Relaxed structures from a DFT study of interstitial H near the interface of amorphous HfO2 on amorphous In3GaZn2O8

They can include metastable forms and reference structures, such as a clean host or a free molecule. Learned potentials proposed many of the starting structures, and made any amorphous part.

A periodic cell (Ga10HHf40In30O160Zn20, charge +1), relaxed in r2SCAN:
261
Lattice="11 0 0 0 11 0 0 0 26.6804" pbc="T T T"
O 4.34 5.751 0.337
In 1.716 9.257 0.268
O 5.075 0.008 0.512
Ga 0.832 4.09 0.74
O 3.467 8.268 0.732
O 10.5 5.398 0.912
In 9.626 1.837 0.954
Zn 5.075 1.876 1.079
O 0.394 7.794 1.134
O 7.001 5.296 1.429
Zn 6.9 7.384 1.421
O 7.409 9.667 1.487
O 8.845 7.346 1.598
In 9.607 9.391 1.797
O 0.579 2.616 1.91
O 0.694 10.222 1.906
In 1.88 0.959 1.981
O 1.935 5.057 1.98
In 4.866 9.508 1.962
In 3.651 6.513 2.119
Zn 7.216 0.421 2.3
In 8.878 5.26 2.341
O 3.57 2.163 2.409
Ga 0.725 6.458 2.408
O 9.228 0.408 2.479
O 6.415 2.272 2.524
Zn 5.917 4.117 2.455
O 9.137 3.195 2.765
O 5.384 7.61 2.763
O 3.128 10.415 2.929
Zn 3.02 3.802 3.279
O 2.106 7.339 3.306
O 4.594 5.022 3.472
O 5.781 10.706 3.555
O 10.504 5.911 3.668
In 1.536 9.254 3.699
Zn 4.247 0.869 3.818
O 10.262 9.086 3.896
Zn 7.745 2.44 3.975
In 10.991 3.387 3.978
O 7.885 5.616 4.243
O 0.684 1.274 4.254
In 9.94 0.126 4.506
In 5.769 6.579 4.657
In 9.236 7.37 4.665
O 1.857 3.931 4.783
O 7.284 8.092 4.888
O 8.004 0.692 4.95
In 6.644 9.943 5.329
O 3.493 1.336 5.479
O 9.784 3.65 5.637
O 7.047 3.092 5.692
O 3.837 6.91 5.681
O 1.854 9.318 5.76
Ga 8.081 4.647 5.86
In 1.539 1.136 6.208
In 2.615 5.255 6.198
O 6.311 5.51 6.361
O 4.755 9.698 6.353
O 10.656 0.024 6.511
Ga 3.352 8.468 6.522
O 9.9 7.901 6.562
Ga 4.259 0.407 6.884
Zn 5.488 3.584 6.869
In 7.637 1.428 6.965
Zn 0.309 9.154 6.956
O 7.488 10.348 7.214
O 5.569 1.56 7.404
O 1.006 5.522 7.441
O 3.816 4.231 7.505
O 8.805 5.274 7.478
In 10.588 3.961 7.643
O 2.746 0.296 7.907
O 0.851 2.233 7.904
Ga 9.153 7.011 7.946
O 9.096 2.319 8.096
Zn 6.338 6.066 8.158
O 2.83 8.093 8.264
In 10.335 0.568 8.547
O 6.321 4.087 8.801
O 7.545 7.536 8.763
O 0.489 9.74 8.848
Zn 1.465 6.719 8.925
In 7.043 9.649 9.09
Zn 2.154 1.919 9.316
O 10.417 6.982 9.299
Zn 5.418 1.289 9.4
In 2.642 9.791 9.514
In 4.305 4.452 9.559
O 5.029 10.347 9.616
O 7.289 1.217 9.673
In 8.016 3.377 9.731
O 10.077 4.23 9.806
O 5.266 6.441 9.812
O 9.054 9.991 9.772
O 3.997 2.418 9.869
O 2.641 5.689 10.199
Ga 10.512 8.761 10.233
O 10.443 1.134 10.526
O 2.305 0.438 10.738
O 1.288 8.037 10.731
Ga 9.812 5.853 10.815
In 7.003 7.035 10.962
O 1.669 2.974 11.102
In 3.78 7.196 11.12
In 8.5 0.581 11.213
O 8 5.235 11.154
O 6.725 9.089 11.245
O 9.205 7.601 11.356
In 10.634 2.982 11.526
O 3.572 9.157 11.582
Ga 5.185 10.123 11.58
O 8.517 2.693 11.754
Zn 0.768 0.326 11.853
In 3.554 1.929 11.908
O 4.08 4.109 11.998
In 2.038 4.809 12.037
O 5.449 0.905 12.235
O 10.774 9.659 12.213
O 10.852 5.165 12.277
O 5.442 6.748 12.544
In 1.3 8.279 12.791
Zn 7.985 4.172 12.902
In 8.978 8.819 12.999
O 2.637 6.625 13.137
O 8.136 10.791 13.071
O 10.836 1.519 13.156
Ga 4.968 5.089 13.246
O 2.62 0.975 13.543
O 5.218 9.883 13.681
O 1.509 3.832 13.84
O 6.315 3.997 13.792
O 10.667 7.353 14.016
Zn 5.823 8.047 13.988
Hf 6.328 0.494 14.236
O 7.693 7.853 14.181
Zn 3.374 10.328 14.31
Zn 9.716 0.556 14.418
O 8.933 4.803 14.447
Hf 10.979 5.091 14.482
Hf 1.226 1.983 14.692
O 2.124 8.78 14.671
H 10.763 7.71 14.914
O 4.304 5.327 14.985
O 5.126 1.925 15.129
Hf 3.081 6.99 15.339
O 0.391 0.097 15.45
O 8.099 0.616 15.365
O 10.64 3.17 15.397
Zn 8.282 6.61 15.467
O 4.827 8.003 15.659
Hf 5.739 3.905 15.785
O 1.474 5.829 15.818
O 3.096 10.704 16.247
O 5.899 10.785 16.18
O 2.416 2.33 16.279
O 9.998 5.914 16.308
O 7.385 2.825 16.43
O 6.95 5.411 16.413
Hf 9.101 3.942 16.543
Hf 1.336 9.766 16.688
Hf 4.307 1.179 16.896
O 7.611 7.917 17.045
O 2.432 7.845 17.232
Hf 5.801 8.941 17.182
Hf 7.771 0.934 17.311
O 10.766 8.308 17.275
O 4.572 3.428 17.356
O 0.147 4.15 17.7
Hf 0.63 6.403 17.658
O 9.449 10.708 17.667
Hf 2.036 3.344 17.941
O 9.305 2.153 18.089
O 5.935 1.291 18.33
O 8.593 4.705 18.311
Hf 9.015 8.813 18.315
Hf 7.029 6.081 18.363
O 5.274 7.418 18.42
O 4.473 9.944 18.488
O 7.208 10.025 18.51
O 1.292 10.672 18.469
O 3.364 1.883 18.703
O 2.2 5.231 18.726
O 0.919 2.129 19.137
Hf 10.491 0.58 19.213
O 5.931 4.855 19.338
Hf 3.594 8.19 19.4
Hf 5.229 3.026 19.457
Hf 10.064 3.71 19.462
O 10.673 5.93 19.523
O 8.316 7.227 19.505
O 1.491 7.758 19.74
O 10.027 9.488 19.958
Hf 5.891 10.719 20.031
Hf 2.493 0.705 20.126
O 6.839 2.49 20.49
Hf 1.524 5.815 20.648
O 4.52 1.059 20.746
O 9.805 1.952 20.651
O 3.619 6.618 20.674
O 2.705 9.739 20.748
O 8.744 4.526 20.784
O 5.058 9.056 20.888
O 0.61 0.202 21.004
O 0.496 4.002 21.03
O 4.27 3.706 21.146
Hf 9.283 6.387 21.156
Hf 0.688 9.094 21.201
O 7.321 10.677 21.376
O 2.279 1.936 21.746
O 0.096 7.007 21.892
Hf 7.481 3.512 22.006
Hf 0.283 2.15 22.087
O 8.01 7.643 22.104
Hf 4.389 5.512 22.228
O 6.403 5.227 22.385
O 2.251 5.655 22.541
Hf 3.897 9.145 22.605
Hf 4.146 2.165 22.665
Hf 8.188 9.555 22.676
O 1.956 8.581 22.83
O 10.204 9.421 22.791
O 4.19 0.042 23.12
O 8.849 5.406 23.11
O 6.19 2.372 23.25
O 8.918 2.622 23.252
O 4.804 7.385 23.277
O 4.032 4.068 23.631
O 0.588 0.686 23.722
O 0.445 3.263 23.807
Hf 7.247 6.614 23.818
Hf 1.344 6.882 23.84
O 7.257 8.678 24.277
O 8.614 10.942 24.254
Hf 9.736 4.213 24.532
O 3.214 1.846 24.565
Hf 7.527 1.716 24.677
Hf 10.5 10.258 24.697
O 6.131 0.21 24.923
O 10.922 5.92 24.913
O 3.739 9.207 24.862
O 5.745 5.801 25.004
O 2.799 6.315 25.058
O 0.576 8.512 25.244
Hf 4.124 0.128 25.267
Hf 1.175 1.902 25.269
O 8.045 3.53 25.464
O 8.378 6.305 25.518
Hf 3.865 4.322 25.606
Hf 4.48 7.391 25.606
Hf 7.27 9.911 26.093
O 10.846 0.574 26.203
O 10.598 3.13 26.193
O 9.279 9.166 26.225
O 2.169 3.517 26.283
Zn 6.768 4.698 26.301
O 5.3 3.155 26.356
Hf 10.018 7.121 26.363
O 2.384 0.318 26.511
O 7.928 0.983 26.639
O 6.035 8.3 26.571

A periodic cell (Ga10HHf40In30O160Zn20, charge +1), relaxed in r2SCAN:
261
Lattice="11 0 0 0 11 0 0 0 26.6804" pbc="T T T"
O 4.345 5.74 0.341
In 1.717 9.246 0.253
O 5.073 0.004 0.511
Ga 0.834 4.085 0.722
O 3.465 8.263 0.735
In 9.625 1.835 0.943
O 10.496 5.388 0.905
Zn 5.079 1.872 1.074
O 0.397 7.785 1.133
O 6.998 5.293 1.431
Zn 6.903 7.379 1.415
O 7.4 9.66 1.488
O 8.848 7.341 1.622
In 9.606 9.387 1.787
O 0.585 2.615 1.902
O 0.692 10.212 1.892
In 1.879 0.948 1.971
O 1.937 5.06 1.956
In 4.871 9.508 1.959
In 3.647 6.517 2.111
Zn 7.208 0.426 2.283
In 8.878 5.241 2.333
O 3.575 2.143 2.405
Ga 0.722 6.449 2.402
O 9.221 0.403 2.466
O 6.409 2.28 2.529
Zn 5.909 4.127 2.462
O 9.133 3.179 2.759
O 5.381 7.608 2.759
O 3.128 10.407 2.929
Zn 3.02 3.797 3.221
O 2.099 7.322 3.321
O 4.582 5.029 3.483
O 5.779 10.71 3.556
O 10.5 5.9 3.658
In 1.532 9.246 3.679
Zn 4.237 0.86 3.831
O 10.265 9.091 3.899
Zn 7.729 2.447 3.986
In 0 3.369 3.959
O 0.699 1.253 4.235
O 7.875 5.613 4.236
In 9.925 0.145 4.479
In 9.216 7.369 4.615
O 1.875 3.917 4.737
In 5.766 6.601 4.652
O 7.279 8.111 4.872
O 7.995 0.712 4.958
In 6.648 9.962 5.33
O 3.505 1.289 5.515
O 9.781 3.659 5.601
O 7.039 3.103 5.719
O 3.836 6.948 5.696
O 1.853 9.373 5.75
Ga 8.078 4.649 5.854
In 2.653 5.244 6.112
In 1.554 1.026 6.189
O 6.319 5.543 6.357
O 4.776 9.685 6.404
O 10.627 0.028 6.478
O 9.878 7.835 6.535
Ga 3.332 8.498 6.547
Ga 4.277 0.393 6.944
Zn 5.487 3.6 6.917
Zn 0.243 9.142 6.86
In 7.64 1.438 6.997
O 7.535 10.35 7.205
O 1.001 5.484 7.313
O 5.568 1.581 7.414
O 3.816 4.305 7.523
O 8.799 5.201 7.51
In 10.622 3.922 7.591
O 0.887 2.196 7.867
Ga 9.174 6.934 7.931
O 2.761 0.241 7.959
O 9.158 2.338 8.056
Zn 6.247 6.106 8.143
O 2.751 8.11 8.275
In 10.368 0.605 8.53
O 0.404 9.723 8.735
O 6.286 4.163 8.835
Zn 1.491 6.642 8.758
O 7.578 7.493 8.775
In 7.089 9.592 9.055
Zn 2.154 1.907 9.308
O 10.503 6.972 9.254
Zn 5.45 1.345 9.435
O 7.328 1.411 9.583
In 4.243 4.484 9.599
In 2.501 9.778 9.582
O 5.235 10.393 9.627
In 8.063 3.506 9.659
O 10.13 4.271 9.791
O 5.177 6.49 9.796
O 9.018 10.021 9.835
O 3.979 2.426 9.856
Ga 10.436 8.738 10.085
O 2.533 5.812 10.225
O 10.453 1.105 10.542
O 2.194 0.461 10.762
Ga 9.863 5.88 10.84
In 6.914 6.965 10.936
O 1.094 8.531 10.957
O 1.688 3.036 11.068
In 8.454 0.744 11.151
O 8.048 5.301 11.155
In 3.721 7.23 11.216
O 9.364 7.662 11.346
O 6.786 8.996 11.326
O 3.642 9.216 11.443
In 10.671 2.982 11.526
Ga 5.251 10.142 11.567
O 8.553 2.797 11.696
Zn 0.684 0.248 11.944
In 3.486 1.915 11.899
O 4.057 4.164 11.942
In 2.015 4.849 12.068
O 5.378 0.934 12.203
O 10.854 5.168 12.302
O 5.395 6.742 12.546
In 8.638 8.96 12.778
Zn 8.025 4.192 12.914
O 7.878 10.927 12.905
In 1.023 8.315 12.995
O 10.553 9.889 12.977
O 2.551 6.712 13.132
O 10.83 1.59 13.187
Ga 4.964 5.069 13.234
O 2.585 0.954 13.551
O 6.324 3.985 13.738
O 5.211 9.886 13.665
O 1.541 3.844 13.855
Zn 5.806 8.036 14.002
O 7.675 7.802 14.107
Hf 6.33 0.502 14.225
O 10.651 7.201 14.162
Zn 3.369 10.334 14.322
Zn 9.851 0.275 14.373
O 8.949 4.78 14.473
Hf 0.003 5.067 14.535
Hf 1.215 1.986 14.724
O 2.111 8.785 14.747
O 4.314 5.322 14.967
H 10.636 7.617 15.039
O 5.105 1.931 15.101
O 8.179 0.419 15.303
Zn 8.308 6.603 15.428
Hf 3.076 6.986 15.364
O 10.681 3.188 15.46
O 0.474 0.155 15.559
Hf 5.769 3.88 15.749
O 4.822 8.001 15.661
O 1.51 5.79 15.881
O 5.931 10.8 16.18
O 2.46 2.361 16.286
O 7.426 2.73 16.302
O 3.144 10.7 16.271
O 6.999 5.352 16.406
O 9.993 5.882 16.372
Hf 9.091 3.912 16.556
Hf 1.378 9.76 16.711
Hf 4.339 1.197 16.893
O 7.622 7.889 17.015
Hf 7.808 0.858 17.238
Hf 5.816 8.933 17.18
O 2.49 7.824 17.278
O 10.8 8.284 17.273
O 4.675 3.409 17.355
Hf 0.634 6.378 17.693
O 9.485 10.663 17.658
O 0.139 4.127 17.75
Hf 2.016 3.324 17.958
O 9.302 2.109 18.081
O 5.979 1.273 18.323
O 8.558 4.633 18.339
Hf 9.034 8.773 18.297
Hf 7.03 6.053 18.355
O 5.293 7.399 18.406
O 4.498 9.918 18.497
O 7.234 9.993 18.486
O 1.326 10.634 18.508
O 3.386 1.892 18.708
O 2.21 5.199 18.752
O 0.926 2.08 19.139
Hf 10.497 0.543 19.216
O 5.933 4.859 19.371
Hf 3.594 8.16 19.377
Hf 5.257 3.011 19.453
Hf 10.043 3.668 19.476
O 10.665 5.905 19.543
O 8.319 7.195 19.489
O 1.484 7.722 19.737
O 10.035 9.45 19.953
Hf 5.916 10.704 20.016
Hf 2.512 0.675 20.112
O 6.856 2.482 20.501
O 4.541 1.036 20.74
O 9.813 1.911 20.656
Hf 1.522 5.785 20.66
O 3.62 6.61 20.678
O 2.722 9.703 20.741
O 8.761 4.505 20.817
O 5.088 9.046 20.893
O 0.626 0.171 21.009
O 0.506 3.965 21.027
O 4.285 3.684 21.148
Hf 9.282 6.374 21.159
Hf 0.699 9.068 21.195
O 7.356 10.672 21.353
O 2.294 1.909 21.736
O 0.096 6.984 21.905
Hf 7.473 3.505 22.019
Hf 0.303 2.119 22.078
O 8.007 7.635 22.099
Hf 4.395 5.492 22.218
O 6.406 5.223 22.391
O 2.256 5.634 22.548
Hf 3.91 9.125 22.587
Hf 4.154 2.145 22.657
Hf 8.193 9.546 22.668
O 1.964 8.56 22.826
O 10.206 9.408 22.789
O 4.2 0.02 23.116
O 8.846 5.406 23.129
O 6.189 2.359 23.261
O 8.911 2.612 23.26
O 4.81 7.368 23.283
O 4.037 4.052 23.628
O 0.6 0.665 23.721
O 0.448 3.239 23.799
Hf 7.242 6.613 23.82
Hf 1.347 6.869 23.837
O 7.256 8.675 24.272
O 8.614 10.934 24.255
Hf 9.743 4.193 24.523
O 3.216 1.827 24.556
Hf 7.526 1.708 24.685
Hf 10.499 10.248 24.692
O 6.132 0.198 24.924
O 10.92 5.906 24.913
O 3.733 9.192 24.865
O 5.746 5.786 25.007
O 2.798 6.301 25.064
O 0.571 8.499 25.24
Hf 4.126 0.112 25.259
Hf 1.183 1.887 25.263
O 8.06 3.519 25.48
O 8.366 6.319 25.533
Hf 3.874 4.314 25.6
Hf 4.479 7.379 25.601
Hf 7.269 9.898 26.088
O 10.843 0.567 26.199
O 10.608 3.122 26.187
O 9.28 9.157 26.23
O 5.31 3.144 26.349
O 2.179 3.502 26.278
Zn 6.776 4.692 26.3
Hf 10.019 7.109 26.358
O 2.384 0.307 26.506
O 7.922 0.973 26.647
O 6.034 8.29 26.568

A periodic cell (Ga10HHf40In30O160Zn20, net moment 1 μB), relaxed in r2SCAN:
261
Lattice="11 0 0 0 11 0 0 0 26.6804" pbc="T T T"
O 4.333 5.719 0.322
In 1.724 9.25 0.279
O 5.065 10.983 0.509
Ga 0.829 4.072 0.743
O 3.474 8.244 0.723
O 10.497 5.377 0.894
In 9.616 1.821 0.953
Zn 5.054 1.858 1.069
O 0.412 7.759 1.118
O 6.979 5.284 1.43
Zn 6.903 7.385 1.426
O 7.422 9.635 1.472
O 8.853 7.325 1.573
In 9.623 9.372 1.804
O 0.552 2.605 1.898
O 0.708 10.183 1.922
O 1.928 5.02 2.008
In 4.848 9.491 1.972
In 1.844 0.945 2.057
In 3.658 6.476 2.11
Zn 7.225 0.386 2.294
In 8.869 5.251 2.322
O 3.548 2.157 2.392
Ga 0.735 6.445 2.41
O 9.235 0.388 2.481
O 6.381 2.234 2.531
Zn 5.921 4.093 2.48
O 9.108 3.184 2.751
O 5.383 7.588 2.757
O 3.133 10.4 2.965
Zn 3.01 3.771 3.329
O 2.125 7.313 3.305
O 4.58 4.998 3.482
O 5.802 10.671 3.55
O 10.515 5.869 3.663
Zn 4.303 0.883 3.778
In 1.566 9.222 3.765
O 10.284 9.062 3.901
Zn 7.741 2.395 3.963
In 10.957 3.419 3.961
O 0.699 1.29 4.216
O 7.886 5.61 4.223
In 9.974 0.113 4.522
In 5.77 6.564 4.658
In 9.247 7.356 4.68
O 1.844 3.828 4.866
O 7.282 8.066 4.914
O 8.028 0.667 4.959
In 6.661 9.926 5.345
O 3.538 1.402 5.42
O 7.048 3.067 5.669
O 9.782 3.669 5.653
Ga 8.072 4.635 5.838
O 3.873 6.878 5.75
O 1.881 9.159 5.833
In 1.564 1.413 6.171
In 2.611 5.24 6.218
O 6.299 5.457 6.342
O 4.753 9.713 6.364
O 10.742 0.112 6.519
O 9.886 7.987 6.556
Ga 3.413 8.431 6.599
Ga 4.252 0.443 6.821
Zn 5.476 3.563 6.832
In 7.636 1.426 6.968
Zn 0.311 9.224 6.959
O 7.487 10.351 7.232
O 5.566 1.556 7.42
O 8.778 5.357 7.442
O 0.986 5.58 7.427
O 3.792 4.161 7.499
In 10.539 4.03 7.671
O 2.72 0.423 7.819
O 0.849 2.353 7.938
Ga 9.112 7.109 7.926
O 9.072 2.34 8.111
Zn 6.455 6.029 8.132
O 2.988 8.114 8.432
In 10.357 0.613 8.556
O 6.35 4.046 8.782
O 7.522 7.589 8.767
O 0.532 9.761 8.874
Zn 1.361 6.686 8.964
In 7.044 9.715 9.128
O 10.362 7.037 9.282
Zn 5.388 1.294 9.411
Zn 2.102 2.081 9.387
In 2.642 10.01 9.403
In 4.35 4.434 9.532
O 4.896 10.364 9.644
O 7.258 1.145 9.703
O 5.331 6.386 9.737
In 8.022 3.362 9.758
O 10.052 4.268 9.826
O 9.091 10.031 9.772
O 3.985 2.442 9.918
O 2.676 5.643 10.145
Ga 10.53 8.788 10.268
O 10.45 1.232 10.522
In 3.727 7.42 10.5
O 2.283 0.525 10.747
O 1.286 7.879 10.717
Ga 9.78 5.924 10.792
In 6.965 7.066 11.025
In 8.543 0.601 11.237
O 1.64 3.033 11.195
O 7.987 5.275 11.174
O 6.612 9.104 11.18
O 9.162 7.667 11.363
In 10.611 3.055 11.639
O 3.469 9.115 11.64
Ga 5.095 10.121 11.612
O 8.495 2.711 11.766
Zn 0.741 0.376 11.859
In 3.545 1.954 11.965
In 2.05 4.889 12.033
O 4.027 4.094 12.101
O 10.857 9.645 12.106
O 10.874 5.318 12.208
O 5.399 0.896 12.251
O 5.271 6.818 12.468
In 1.503 8.392 12.727
Zn 8.081 4.244 12.914
In 9.041 8.872 13.041
O 8.05 10.751 13.03
O 10.791 1.488 13.17
Ga 4.99 5.158 13.208
O 2.136 6.47 13.469
O 2.592 0.961 13.571
O 5.199 9.853 13.674
O 6.405 4.155 13.764
O 1.212 3.842 13.944
O 7.694 7.698 14.03
Zn 5.816 8.012 13.952
O 10.643 7.658 14.088
Hf 6.34 0.438 14.221
O 9.295 4.571 14.381
Hf 0.135 5.512 14.382
Zn 3.396 10.364 14.373
Zn 9.755 0.718 14.701
Hf 1.177 1.964 14.72
O 2.25 8.767 14.69
O 4.319 5.329 14.96
H 10.729 8.03 14.982
O 5.196 1.961 15.07
O 8.059 0.409 15.408
Hf 3.107 6.968 15.394
O 0.464 10.907 15.391
Zn 8.301 6.712 15.527
O 10.428 2.393 15.706
Hf 5.819 3.926 15.734
O 4.875 7.982 15.664
O 1.536 5.8 15.96
O 2.46 2.406 16.227
O 10.045 5.969 16.214
O 5.816 10.784 16.168
O 7.491 2.817 16.339
O 6.965 5.467 16.35
O 3.103 10.767 16.299
Hf 9.265 3.878 16.411
Hf 1.391 9.76 16.712
Hf 4.345 1.254 16.845
O 7.646 7.958 17.015
Hf 5.805 8.944 17.181
Hf 7.786 0.943 17.325
O 4.681 3.425 17.323
O 2.487 7.848 17.29
O 10.789 8.306 17.297
O 0.114 4.117 17.61
Hf 0.634 6.426 17.702
O 9.482 10.712 17.662
Hf 1.998 3.338 17.914
O 8.627 4.675 18.187
O 5.941 1.294 18.312
O 9.211 2.095 18.273
Hf 7.082 6.039 18.328
Hf 9.029 8.834 18.314
O 5.305 7.401 18.412
O 4.491 9.906 18.516
O 7.222 10.039 18.501
O 1.289 10.685 18.491
O 3.357 1.914 18.677
O 2.178 5.185 18.745
O 0.881 2.143 19.121
Hf 10.47 0.581 19.249
O 5.976 4.842 19.326
Hf 5.241 3.026 19.441
Hf 10.03 3.69 19.44
Hf 3.608 8.158 19.38
O 10.666 5.883 19.508
O 8.344 7.212 19.472
O 1.475 7.722 19.724
O 10.018 9.488 19.975
Hf 5.893 10.706 20.029
Hf 2.498 0.69 20.093
O 6.823 2.461 20.502
O 4.514 1.04 20.722
O 9.813 1.954 20.719
O 8.686 4.524 20.712
Hf 1.518 5.785 20.66
O 3.617 6.592 20.664
O 2.712 9.715 20.727
O 5.079 9.042 20.904
O 0.63 0.191 21.012
O 0.47 4.003 21.04
O 4.279 3.7 21.131
Hf 9.282 6.362 21.143
Hf 0.699 9.082 21.191
O 7.334 10.659 21.368
O 2.292 1.937 21.715
O 0.095 6.988 21.879
Hf 7.495 3.489 22.003
Hf 0.308 2.15 22.099
O 8.019 7.62 22.088
Hf 4.395 5.497 22.22
O 6.407 5.202 22.384
O 2.254 5.638 22.543
Hf 3.903 9.132 22.595
Hf 4.149 2.151 22.651
Hf 8.201 9.535 22.666
O 1.96 8.564 22.815
O 10.216 9.404 22.786
O 4.183 0.033 23.11
O 8.853 5.363 23.072
O 6.188 2.357 23.244
O 8.904 2.609 23.278
O 4.805 7.365 23.269
O 4.032 4.052 23.616
O 0.599 0.673 23.729
O 0.443 3.253 23.817
Hf 7.255 6.587 23.807
Hf 1.349 6.872 23.838
O 8.614 10.921 24.249
O 7.269 8.649 24.261
Hf 9.726 4.201 24.546
O 3.216 1.84 24.557
Hf 7.518 1.7 24.683
Hf 10.504 10.241 24.696
O 3.75 9.19 24.85
O 6.128 0.184 24.916
O 10.927 5.906 24.897
O 5.753 5.783 24.996
O 2.801 6.298 25.049
O 0.586 8.498 25.239
Hf 4.119 0.113 25.263
Hf 1.174 1.878 25.284
O 8.037 3.51 25.484
O 8.403 6.26 25.485
Hf 3.859 4.293 25.591
Hf 4.484 7.371 25.598
Hf 7.275 9.886 26.082
O 10.838 0.548 26.206
O 10.592 3.105 26.185
O 9.284 9.139 26.21
O 5.296 3.118 26.328
O 2.161 3.51 26.277
Zn 6.749 4.674 26.308
Hf 10.028 7.107 26.352
O 2.38 0.304 26.5
O 6.047 8.27 26.549
O 7.921 0.956 26.637
